Relaxed structures: F-43m InP(110) on Fd-3m Mg2GeO4(110)

2 cells of InP(110) on 1 of Mg2GeO4(110), with [001] along [1-10]; the film is strained by −1.2% and −1.2% in the plane and +1.0% along its normal. The learned potential PET-MAD placed the film on the substrate, for up to three pairs of terminations. DFT then relaxed up to 6 Å on each side of the interface, with the rest of the substrate held and the rest of the film rigid, and the same atoms of each slab alone.

The interface (14 Ge, 22 In, 28 Mg, 56 O and 22 P atoms), relaxed in r2SCAN+rVV10:
142
Lattice="5.813 0 0 0 8.2208 0 0 0 56" pbc="T T F"
O 2.907 1.043 6.655
O 2.904 5.51 6.744
Mg 2.905 7.395 6.683
Ge 2.905 2.056 8.037
O 1.477 3.071 8.141
O 4.332 3.071 8.143
Mg 1.589 5.014 8.058
Mg 4.221 5.012 8.056
O 1.411 7.191 8.059
O 4.403 7.188 8.057
Ge 0 8.011 8.527
Mg 5.812 3.098 9.435
O 5.811 5.191 9.462
O 2.906 0.982 9.57
O -0.001 1.071 9.646
O 2.906 5.163 9.615
Mg 2.905 7.173 9.567
Mg 1.488 1.073 11.037
Mg 4.324 1.074 11.037
O 1.438 3.105 11.03
O 4.374 3.105 11.03
Ge 2.906 4.101 11.022
Ge 5.811 6.112 11.005
O 1.418 7.195 10.98
O 4.393 7.195 10.98
O 0 1.03 12.473
O 2.907 1.026 12.473
Mg 0 3.083 12.475
O 0 5.136 12.478
O 2.907 5.14 12.478
Mg 2.907 7.193 12.475
Ge 0 0 13.929
Ge 2.907 2.055 13.929
O 1.45 3.085 13.929
O 4.362 3.085 13.929
Mg 1.453 5.138 13.929
Mg 4.36 5.138 13.929
O 1.456 7.191 13.929
O 4.357 7.191 13.929
O 0 1.03 15.385
O 2.907 1.026 15.385
Mg 0 3.083 15.382
O 0 5.136 15.379
O 2.907 5.14 15.379
Mg 2.907 7.193 15.382
Mg 1.453 1.028 16.835
Mg 4.36 1.028 16.835
O 1.45 3.081 16.835
O 4.362 3.081 16.835
Ge 2.907 4.11 16.835
Ge 0 6.166 16.835
O 1.456 7.195 16.835
O 4.357 7.195 16.835
O 0 1.03 18.286
O 2.907 1.026 18.286
Mg 0 3.083 18.288
O 0 5.136 18.291
O 2.907 5.14 18.291
Mg 2.907 7.193 18.288
Ge 0 0 19.742
Ge 2.907 2.055 19.742
O 1.45 3.085 19.742
O 4.362 3.085 19.742
Mg 1.453 5.138 19.742
Mg 4.36 5.138 19.742
O 1.456 7.191 19.742
O 4.357 7.191 19.742
O 0 1.03 21.198
O 2.907 1.026 21.198
Mg 0 3.083 21.195
O 0 5.136 21.192
O 2.907 5.14 21.192
Mg 2.907 7.193 21.195
Mg 4.366 1.033 22.643
O 4.37 3.082 22.644
Ge 2.914 4.098 22.634
O 1.438 7.189 22.628
O 4.372 7.192 22.63
Mg 1.442 1.025 22.653
O 1.449 3.083 22.681
Ge 5.809 6.147 22.663
Mg 2.909 7.15 24.03
O 2.908 1.002 24.053
O 2.897 5.13 24.077
O 5.799 1.047 24.179
Mg -0.001 3.099 24.203
O 5.795 5.161 24.154
Ge 2.945 2.141 25.413
O 4.332 3.147 25.485
Mg 1.484 5.14 25.515
O 1.445 7.217 25.464
O 4.351 7.162 25.486
O 1.479 3.111 25.633
Ge 5.791 8.179 25.589
Mg 4.244 5.103 25.674
Mg 2.95 7.552 26.797
O 2.887 1.253 26.936
O 2.749 5.599 27.009
P 0.142 0.128 27.997
In 1.345 2.381 28.025
P 5.543 4.319 27.987
In 1.385 5.986 28.602
In 4.344 0.397 30.061
P 2.821 2.392 30.16
In 4.375 4.376 30.221
P 2.994 6.494 30.405
P 5.756 0.326 32.239
In 1.485 2.334 32.313
P 0.01 4.393 32.32
In 1.417 6.497 32.381
In 4.382 0.304 34.417
P 2.906 2.36 34.417
In 4.382 4.414 34.417
P 2.906 6.47 34.417
P 0 0.304 36.519
In 1.476 2.359 36.519
P 0 4.415 36.519
In 1.476 6.469 36.519
In 4.382 0.304 38.622
P 2.906 2.36 38.621
In 4.382 4.414 38.622
P 2.906 6.47 38.621
P 0 0.304 40.724
In 1.476 2.359 40.724
P 0 4.415 40.724
In 1.476 6.469 40.724
In 4.382 0.304 42.826
P 2.906 2.36 42.826
In 4.382 4.414 42.826
P 2.906 6.47 42.826
In 1.453 2.362 44.891
In 1.453 6.473 44.891
P 5.781 0.307 44.952
P 5.781 4.417 44.952
P 2.898 2.362 47.001
P 2.898 6.473 47.001
In 4.371 0.307 47.108
In 4.371 4.417 47.108
In 1.055 2.365 48.695
In 1.055 6.476 48.695
P 5.621 0.309 49.36
P 5.621 4.419 49.36

The strained slab of F-43m InP(110) alone (22 In and 22 P atoms), relaxed in r2SCAN+rVV10:
44
Lattice="5.813 0 0 0 8.2208 0 0 0 34.56" pbc="T T F"
P 5.618 0.303 6.527
P 5.618 4.413 6.527
In 1.057 2.358 7.2
In 1.056 6.468 7.2
In 4.386 0.302 8.777
In 4.386 4.412 8.777
P 2.905 2.357 8.899
P 2.905 6.467 8.899
P 5.783 0.302 10.946
P 5.783 4.412 10.946
In 1.455 2.357 11.004
In 1.455 6.467 11.004
In 4.384 0.3 13.076
P 2.908 2.356 13.076
In 4.384 4.41 13.076
P 2.908 6.466 13.076
P 0.002 0.3 15.178
In 1.478 2.355 15.178
P 0.002 4.411 15.178
In 1.478 6.465 15.178
In 4.384 0.3 17.28
P 2.908 2.356 17.28
In 4.384 4.41 17.28
P 2.908 6.466 17.28
P 0.002 0.3 19.382
In 1.478 2.355 19.382
P 0.002 4.411 19.382
In 1.478 6.465 19.382
In 4.384 0.3 21.484
P 2.908 2.356 21.484
In 4.384 4.41 21.484
P 2.908 6.466 21.484
In 1.455 2.359 23.55
In 1.455 6.469 23.55
P 5.783 0.303 23.611
P 5.783 4.413 23.611
P 2.9 2.358 25.66
P 2.9 6.469 25.66
In 4.373 0.303 25.767
In 4.373 4.413 25.767
In 1.057 2.362 27.353
In 1.057 6.472 27.353
P 5.623 0.305 28.018
P 5.623 4.415 28.018

The interface (14 Ge, 22 In, 28 Mg, 56 O and 22 P atoms), relaxed in r2SCAN+rVV10:
142
Lattice="5.813 0 0 0 8.2208 0 0 0 57.6" pbc="T T F"
O 5.524 0.49 7.148
Mg 3.732 8.115 7.221
O 2.497 1.212 7.481
O 1.515 7.002 8.747
O 4.389 6.987 8.731
Ge 0.138 8.104 8.683
Ge 2.799 2.208 8.822
O 4.234 3.234 8.817
O 1.434 3.309 8.873
Mg 1.44 5.15 9.216
Mg 4.329 5.1 9.159
Mg 5.754 2.958 10.105
O 0.042 0.932 10.156
Mg 2.935 7.283 10.195
O 2.915 1.078 10.275
O 5.776 5.124 10.418
O 2.908 5.2 10.448
Mg 1.46 1.031 11.715
Mg 4.362 1.029 11.72
O 1.438 3.066 11.748
O 4.372 3.061 11.741
O 1.457 7.21 11.741
O 4.354 7.224 11.744
Ge 2.903 4.057 11.808
Ge 5.807 6.214 11.812
O 0 1.03 13.206
O 2.907 1.026 13.206
Mg 0 3.083 13.209
O 0 5.136 13.212
O 2.907 5.14 13.212
Mg 2.907 7.193 13.209
Ge 0 0 14.662
Ge 2.907 2.055 14.662
O 1.45 3.085 14.662
O 4.362 3.085 14.662
Mg 1.453 5.138 14.662
Mg 4.36 5.138 14.662
O 1.456 7.191 14.662
O 4.357 7.191 14.662
O 0 1.03 16.118
O 2.907 1.026 16.118
Mg 0 3.083 16.115
O 0 5.136 16.113
O 2.907 5.14 16.113
Mg 2.907 7.193 16.115
Mg 1.453 1.028 17.569
Mg 4.36 1.028 17.569
O 1.45 3.081 17.569
O 4.362 3.081 17.569
Ge 2.907 4.11 17.569
Ge 0 6.166 17.569
O 1.456 7.195 17.569
O 4.357 7.195 17.569
O 0 1.03 19.019
O 2.907 1.026 19.019
Mg 0 3.083 19.022
O 0 5.136 19.025
O 2.907 5.14 19.025
Mg 2.907 7.193 19.022
Ge 0 0 20.475
Ge 2.907 2.055 20.475
O 1.45 3.085 20.475
O 4.362 3.085 20.475
Mg 1.453 5.138 20.475
Mg 4.36 5.138 20.475
O 1.456 7.191 20.475
O 4.357 7.191 20.475
O 0 1.03 21.931
O 2.907 1.026 21.931
Mg 0 3.083 21.928
O 0 5.136 21.926
O 2.907 5.14 21.926
Mg 2.907 7.193 21.928
Mg 1.454 1.036 23.391
Mg 4.361 1.033 23.388
O 1.453 3.08 23.391
O 4.362 3.08 23.393
Ge 2.908 4.104 23.373
Ge 0.006 6.182 23.357
O 1.455 7.21 23.377
O 4.363 7.202 23.377
O 0.009 5.15 24.801
O 2.897 5.151 24.821
O 2.908 1.03 24.875
O 5.81 1.02 24.878
Mg 0.015 3.062 24.934
Mg 2.908 7.197 24.856
Ge 2.941 2.23 26.191
O 4.348 3.227 26.249
Mg 1.419 5.104 26.236
Mg 4.382 5.189 26.176
O 1.462 7.09 26.237
O 1.497 3.159 26.273
O 4.336 7.155 26.262
Ge 5.785 8.112 26.25
O 3.07 1.371 27.788
O 0.324 0.45 27.876
Mg 2.149 7.842 27.96
In 5.517 4.289 28.751
P 3.453 6.078 29.128
P 3.785 2.101 29.205
In 4.946 8.105 29.609
In 2.134 2.086 31.211
P 0.555 4.042 31.224
In 2.199 5.964 31.321
P 0.832 8.122 31.417
P 3.567 2.012 33.351
In 5.075 4.04 33.407
P 3.623 6.104 33.418
In 5.068 8.19 33.42
In 2.176 2.001 35.501
P 0.701 4.057 35.501
In 2.176 6.112 35.501
P 0.701 8.168 35.501
P 3.607 2.002 37.603
In 5.083 4.056 37.603
P 3.607 6.112 37.603
In 5.083 8.167 37.603
In 2.176 2.001 39.705
P 0.701 4.057 39.705
In 2.176 6.112 39.705
P 0.701 8.168 39.705
P 3.607 2.002 41.807
In 5.083 4.056 41.807
P 3.607 6.112 41.807
In 5.083 8.167 41.807
In 2.176 2.001 43.91
P 0.701 4.057 43.909
In 2.176 6.112 43.91
P 0.701 8.168 43.909
P 3.575 2.004 46.036
In 5.06 4.06 45.975
P 3.575 6.115 46.036
In 5.06 8.17 45.975
P 0.692 4.06 48.085
P 0.692 8.17 48.085
In 2.165 2.004 48.192
In 2.165 6.115 48.192
In 4.663 4.063 49.778
In 4.663 8.173 49.778
P 3.415 2.006 50.443
P 3.415 6.117 50.443
